Relaxed structures: P42/mnm IrO2(100) on F-43m AlSb(110)

2 cells of IrO2(100) on 1 of AlSb(110), with [010] along [1-10]; the film is strained by −2.4% and −2.5% in the plane and +3.3% along its normal. The learned potential PET-MAD placed the film on the substrate, for up to three pairs of terminations. DFT then relaxed up to 6 Å on each side of the interface, with the rest of the substrate held and the rest of the film rigid, and the same atoms of each slab alone.

The interface (11 Al, 12 Ir, 24 O and 11 Sb atoms), relaxed in r2SCAN+rVV10:
58
Lattice="4.3594 0 0 0 6.1652 0 0 0 50.4" pbc="T T F"
Sb 2.175 1.735 6.883
Al 4.353 0.486 7.693
Al 2.182 3.056 9.211
Sb 0.002 4.606 9.349
Al 4.359 0.02 11.509
Sb 2.181 1.57 11.463
Al 2.18 3.083 13.666
Sb 0 4.624 13.666
Al 0 0 15.846
Sb 2.18 1.541 15.846
Al 2.18 3.083 18.025
Sb 0 4.624 18.025
Al 0 0 20.205
Sb 2.18 1.541 20.205
Al 2.18 3.083 22.385
Sb 0 4.624 22.385
Sb 2.175 1.521 24.523
Al 4.354 6.15 24.583
Al 2.084 3.155 26.604
Sb 4.311 4.691 26.844
Sb 3.151 1.736 28.59
Al 0.325 5.462 29.476
O 1.527 0.779 29.712
O 1.475 4.164 29.95
Ir 2.651 5.575 30.787
Ir 2.357 2.51 30.879
O 3.317 1.002 31.714
O 3.296 4.006 31.747
O 0.995 5.601 32.355
O 1.079 2.526 32.466
Ir 0.14 0.975 33.237
Ir 0.14 4.06 33.246
O 3.604 2.516 34.106
O 3.591 5.604 34.083
O 1.412 0.976 34.711
O 1.415 4.074 34.711
Ir 2.31 2.524 35.557
Ir 2.314 5.607 35.559
O 3.202 0.983 36.416
O 3.202 4.066 36.416
O 1.024 2.525 37.024
O 1.024 5.607 37.024
Ir 0.131 0.987 37.875
Ir 0.131 4.07 37.875
O 3.592 2.528 38.725
O 3.592 5.611 38.725
O 1.411 0.987 39.345
O 1.411 4.069 39.345
Ir 2.316 2.529 40.201
Ir 2.316 5.611 40.201
O 3.267 0.988 41.009
O 3.267 4.07 41.009
O 1.039 2.527 41.669
O 1.039 5.61 41.669
Ir 0.093 0.987 42.525
Ir 0.093 4.069 42.525
O 3.911 2.528 43.549
O 3.911 5.611 43.549

The strained slab of P42/mnm IrO2(100) alone (12 Ir and 24 O atoms), relaxed in r2SCAN+rVV10:
36
Lattice="4.3594 0 0 0 6.1652 0 0 0 26.88" pbc="T T F"
O 1.567 0.963 6.716
O 1.567 4.046 6.716
Ir 2.273 2.505 7.633
Ir 2.273 5.587 7.633
O 3.264 0.963 8.437
O 3.264 4.046 8.438
O 1.135 2.504 9.213
O 1.135 5.587 9.213
Ir 0.122 0.963 9.949
Ir 0.122 4.046 9.949
O 3.566 2.504 10.796
O 3.566 5.587 10.796
O 1.395 0.964 11.449
O 1.395 4.046 11.45
Ir 2.303 2.505 12.284
Ir 2.303 5.587 12.284
O 3.196 0.963 13.138
O 3.196 4.046 13.138
O 1.018 2.505 13.746
O 1.018 5.588 13.746
Ir 0.125 0.968 14.597
Ir 0.125 4.05 14.597
O 3.586 2.508 15.447
O 3.586 5.591 15.447
O 1.405 0.967 16.067
O 1.405 4.05 16.067
Ir 2.311 2.509 16.923
Ir 2.311 5.592 16.923
O 3.261 0.968 17.73
O 3.261 4.051 17.73
O 1.034 2.508 18.391
O 1.034 5.59 18.391
Ir 0.087 0.967 19.247
Ir 0.087 4.05 19.247
O 3.905 2.508 20.271
O 3.905 5.591 20.271
